Relaxed structures from a DFT study of S on O's site next to interstitial H in SiO2 (P3221)

They can include metastable forms, forms that only their symmetry keeps from distorting, and reference structures, such as a clean host or a free molecule. Many lattices were held, and may come from another functional. Learned potentials proposed many of the starting structures, and made any amorphous part.

A supercell with the defect (1 H, 95 O, 1 S and 48 Si atoms, charge +1), relaxed in r2SCAN:
145
Lattice="-12.2981 4.2602 0 -2.4596 -12.7805 0 7.3788 4.2602 10.8321" pbc="T T T"
Si -10.994 -1.959 0.017
Si -6.066 -1.997 0.03
Si -1.208 -1.969 0.03
Si -8.558 2.261 -0.001
O -4.614 -10.277 0.592
O -2.166 -6.067 0.59
O -11.998 -6.024 0.599
O -7.092 -6.018 0.644
O -4.585 -1.795 0.64
O -12.035 2.705 0.568
O -9.535 -1.719 0.673
O -7.113 2.467 0.677
O -2.163 -11.018 1.146
O -9.545 -6.846 1.101
O -9.609 1.779 1.137
O -4.617 1.761 1.09
O -4.625 -6.767 1.155
O -2.112 -2.554 1.247
O -11.988 -2.452 1.202
O -7.061 -2.456 1.227
Si -11.001 -6.585 1.738
Si -11.07 2.108 1.711
Si -3.631 -10.78 1.774
Si -1.187 -6.554 1.772
Si -6.085 -6.533 1.8
Si -3.603 -2.28 1.831
Si -8.534 -2.232 1.83
Si -6.052 1.975 1.791
O 0.523 -3.537 2.202
O -11.578 -7.952 2.372
O -6.604 -7.92 2.434
O -1.672 -7.929 2.441
O -6.522 0.57 2.448
O -1.707 0.625 2.427
O -4.13 -3.665 2.464
O -9.077 -3.601 2.48
O -3.576 -9.663 2.942
O -10.889 -5.483 2.916
O -6.016 -5.421 2.973
O -1.198 -5.409 2.951
O 1.332 -1.18 2.994
O -8.493 -1.085 3.002
O -3.555 -1.147 2.984
O -5.974 3.069 2.976
Si -0.393 -4.108 3.381
Si -7.522 -8.541 3.609
Si -2.633 -8.535 3.598
Si -9.987 -4.343 3.583
Si -5.079 -4.281 3.619
Si -7.458 0.013 3.633
Si -2.64 0.029 3.604
Si -10.018 4.255 3.586
H -10.099 -0.544 3.824
O -8.488 -7.413 4.241
O -3.553 -7.371 4.227
O -1.239 -3.067 4.239
O 1.342 1.136 4.225
O -3.584 1.166 4.247
O -11.011 -3.267 4.263
O -6.007 -3.124 4.255
O -8.375 1.182 4.266
O -9.043 3.673 4.737
O -1.71 -9.15 4.774
O -9.05 -4.917 4.761
O -4.148 -4.886 4.794
S 1.251 -4.53 4.77
O -6.597 -0.65 4.82
O -1.689 -0.553 4.783
O -4.118 3.666 4.789
Si -8.528 -6.302 5.412
Si -3.619 -6.276 5.412
Si -6.013 -2.024 5.436
Si -1.179 -1.932 5.425
Si 1.289 2.246 5.401
Si -8.484 2.325 5.417
Si -3.608 2.277 5.428
Si 1.384 -6.558 5.526
O -7.062 -6.056 6.035
O -2.146 -6.033 6.043
O -4.539 -1.755 6.025
O 0.326 -1.767 5.981
O 2.77 2.485 5.999
O -9.433 -2.145 6.09
O -2.136 2.485 6.053
O -7.039 2.58 6.072
O -4.599 -6.797 6.585
O 0.275 -6.801 6.626
O -2.106 -2.447 6.637
O 2.796 -2.434 6.574
O 0.318 1.742 6.593
O -4.601 1.789 6.61
O -7.074 6.007 6.587
O -6.931 -2.562 6.658
Si -6.064 -6.539 7.214
Si -3.59 -2.24 7.244
Si 1.316 -2.225 7.187
Si -6.063 2.034 7.245
Si -1.149 1.979 7.229
Si 3.753 2.012 7.193
Si -1.199 -6.526 7.252
Si -8.39 -2.409 7.31
O 0.798 -3.63 7.802
O -6.616 0.642 7.842
O -1.71 -7.903 7.891
O -4.113 -3.634 7.859
O -1.686 0.6 7.872
O 3.213 0.659 7.877
O -4.147 4.877 7.876
O -8.864 -3.76 8.035
O 3.846 -5.425 8.332
O 3.797 3.191 8.299
O -5.991 -5.402 8.358
O -1.085 -5.376 8.373
O -3.579 -1.123 8.413
O 1.333 -1.109 8.351
O -6.016 3.129 8.434
O -1.087 3.086 8.408
Si 2.27 -8.515 9.049
Si -5.067 -4.255 9.008
Si -0.142 -4.216 8.987
Si -7.546 -0.001 8.997
Si -2.632 0.02 9.05
Si 2.277 0.015 9.026
Si -0.171 4.24 9.058
Si -5.083 4.29 9.052
O 1.363 -7.279 9.551
O -6.022 -3.116 9.639
O 3.78 -3.143 9.634
O -1.072 -3.048 9.588
O 1.335 1.134 9.707
O -3.55 1.187 9.684
O -1.117 5.383 9.688
O -6.012 5.453 9.685
O -4.132 -4.871 10.178
O 0.78 -4.811 10.174
O -6.612 -0.611 10.168
O -1.713 -0.591 10.234
O 3.221 -0.634 10.166
O 0.787 3.646 10.218
O -4.145 3.689 10.226
O 5.459 3.624 10.327
Si 1.303 -6.216 10.775
Si -6.087 -1.998 10.805
Si -1.162 -1.994 10.81
Si 3.735 -2.023 10.799
